Relaxed structures: bilayer Nb2PdS6

The layers stand free in vacuum.

One layer alone (Nb2PdS6), relaxed in r2SCAN+rVV10:
9
Lattice="3.2787 0 0 -1.6394 9.1049 0 0 0 25.92" pbc="T T F"
S 0 8.669 14.079
S 1.639 2.988 14.631
S 0 5.714 14.614
Nb 1.639 7.396 15.445
Pd 1.639 1.025 15.899
Nb 0 3.758 16.353
S 1.639 5.44 17.185
S 0 8.167 17.167
S 1.639 2.485 17.719
